Relaxed crystal structures

Cu5O (I4/mmm), relaxed in r2SCAN:
{"group": "I4/mmm", "cell": {"a": 3.631, "c": 20.703}, "sites": [["Cu", "4c", 0, 0.5, 0], ["Cu", "4e", 0, 0, 0.083], ["Cu", "4e", 0, 0, 0.4147], ["Cu", "8g", 0, 0.5, 0.1743], ["O", "4e", 0, 0, 0.2061]]}

Cu9O4 (R-3m), relaxed in r2SCAN:
{"group": "R-3m", "cell": {"a": 5.756, "c": 33.969}, "sites": [["Cu", "3a", 0, 0, 0], ["Cu", "9e", 0.5, 0, 0], ["Cu", "6c", 0, 0, 0.387], ["Cu", "18h", 0.8242, 0.1758, 0.0673], ["Cu", "18h", 0.1668, 0.8332, 0.1353], ["O", "6c", 0, 0, 0.0527], ["O", "6c", 0, 0, 0.2407], ["O", "6c", 0, 0, 0.445], ["O", "6c", 0, 0, 0.1559]]}

Cu2O (I41/amd), relaxed in r2SCAN:
{"group": "I4_1/amd", "origin": 1, "cell": {"a": 3.702, "c": 10.144}, "sites": [["O", "4a", 0, 0, 0], ["Cu", "8e", 0, 0, 0.2788]]}

Cu9O2 (P-4m2), relaxed in r2SCAN:
{"group": "P-4m2", "cell": {"a": 3.596, "c": 20.722}, "sites": [["Cu", "1a", 0, 0, 0], ["Cu", "1b", 0.5, 0.5, 0], ["Cu", "2g", 0, 0.5, 0.0857], ["Cu", "2g", 0, 0.5, 0.9144], ["Cu", "2e", 0, 0, 0.1702], ["Cu", "2f", 0.5, 0.5, 0.1717], ["Cu", "2g", 0, 0.5, 0.2584], ["Cu", "2g", 0, 0.5, 0.7417], ["Cu", "2f", 0.5, 0.5, 0.4385], ["Cu", "2e", 0, 0, 0.3994], ["O", "2e", 0, 0, 0.304], ["O", "2g", 0, 0.5, 0.4267]]}

Cu2O (I4/mmm), relaxed in r2SCAN:
{"group": "I4/mmm", "cell": {"a": 3.709, "c": 5.575}, "sites": [["Cu", "4c", 0, 0.5, 0], ["O", "2a", 0, 0, 0]]}

Cu3O (I-4m2), relaxed in r2SCAN:
{"group": "I-4m2", "cell": {"a": 3.641, "c": 43.779}, "sites": [["Cu", "4f", 0, 0.5, 0], ["Cu", "4e", 0, 0, 0.0393], ["Cu", "4e", 0, 0, 0.4599], ["Cu", "4f", 0, 0.5, 0.0808], ["Cu", "4f", 0, 0.5, 0.9192], ["Cu", "4e", 0, 0, 0.1466], ["Cu", "4e", 0, 0, 0.3315], ["Cu", "4f", 0, 0.5, 0.7869], ["Cu", "4f", 0, 0.5, 0.2178], ["O", "4e", 0, 0, 0.1007], ["O", "4f", 0, 0.5, 0.1573], ["O", "4e", 0, 0, 0.2215]]}

Cu3O (P-31m), relaxed in SCAN:
{"group": "P-31m", "cell": {"a": 4.722, "c": 4.404}, "sites": [["Cu", "6k", 0.3117, 0, 0.2847], ["O", "2c", "1/3", "2/3", 0]]}

Cu11O3 (I-4m2), relaxed in r2SCAN:
{"group": "I-4m2", "cell": {"a": 3.634, "c": 50.951}, "sites": [["Cu", "2a", 0, 0, 0], ["Cu", "2b", 0, 0, 0.5], ["Cu", "4f", 0, 0.5, 0.0343], ["Cu", "4f", 0, 0.5, 0.9658], ["Cu", "4e", 0, 0, 0.0681], ["Cu", "4e", 0, 0, 0.4312], ["Cu", "4f", 0, 0.5, 0.1037], ["Cu", "4f", 0, 0.5, 0.8964], ["Cu", "4e", 0, 0, 0.1604], ["Cu", "4e", 0, 0, 0.3201], ["Cu", "4f", 0, 0.5, 0.7818], ["Cu", "4f", 0, 0.5, 0.2222], ["O", "4e", 0, 0, 0.1215], ["O", "4f", 0, 0.5, 0.1702], ["O", "4e", 0, 0, 0.2255]]}

Cu9O2 (Immm), relaxed in r2SCAN:
{"group": "Immm", "cell": {"a": 6.794, "b": 3.698, "c": 20.379}, "sites": [["Cu", "2a", 0, 0, 0], ["Cu", "2b", 0, 0.5, 0.5], ["Cu", "4f", 0.239, 0.5, 0], ["Cu", "8m", 0.2544, 0, 0.0907], ["Cu", "4j", 0.5, 0, 0.407], ["Cu", "4i", 0, 0, 0.4172], ["Cu", "4i", 0, 0, 0.1893], ["Cu", "8m", 0.204, 0, 0.3143], ["O", "8m", 0.2713, 0, 0.1952]]}

Cu9O2 (C2/m), relaxed in SCAN:
{"group": "C2/m", "cell": {"a": 20.411, "b": 3.654, "c": 6.84, "beta": 95.93}, "sites": [["Cu", "2b", 0, 0.5, 0], ["Cu", "2d", 0, 0.5, 0.5], ["Cu", "4i", 0.9969, 0, 0.2505], ["Cu", "4i", 0.0891, 0, 0.0338], ["Cu", "4i", 0.0907, 0, 0.521], ["Cu", "4i", 0.5918, 0, 0.7765], ["Cu", "4i", 0.5828, 0, 0.2772], ["Cu", "4i", 0.1886, 0, 0.8076], ["Cu", "4i", 0.6818, 0, 0.0987], ["Cu", "4i", 0.6858, 0, 0.5138], ["O", "4i", 0.1942, 0, 0.0797], ["O", "4i", 0.1982, 0, 0.5419]]}

Cu11O3 (C2/c), relaxed in r2SCAN:
{"group": "C2/c", "cell": {"a": 4.153, "b": 38.273, "c": 6.097, "beta": 135.41}, "sites": [["Cu", "4a", 0, 0, 0], ["Cu", "8f", 0.4984, 0.0559, 0.0001], ["Cu", "8f", -0.0026, 0.1136, -0.007], ["Cu", "8f", 0.4228, 0.1652, -0.0736], ["Cu", "8f", 0.0705, 0.2005, 0.0615], ["Cu", "8f", 0.4382, 0.2328, -0.0639], ["O", "4e", 0, 0.027, 0.25], ["O", "4e", 0, 0.915, 0.25], ["O", "4e", 0, 0.1384, 0.25]]}
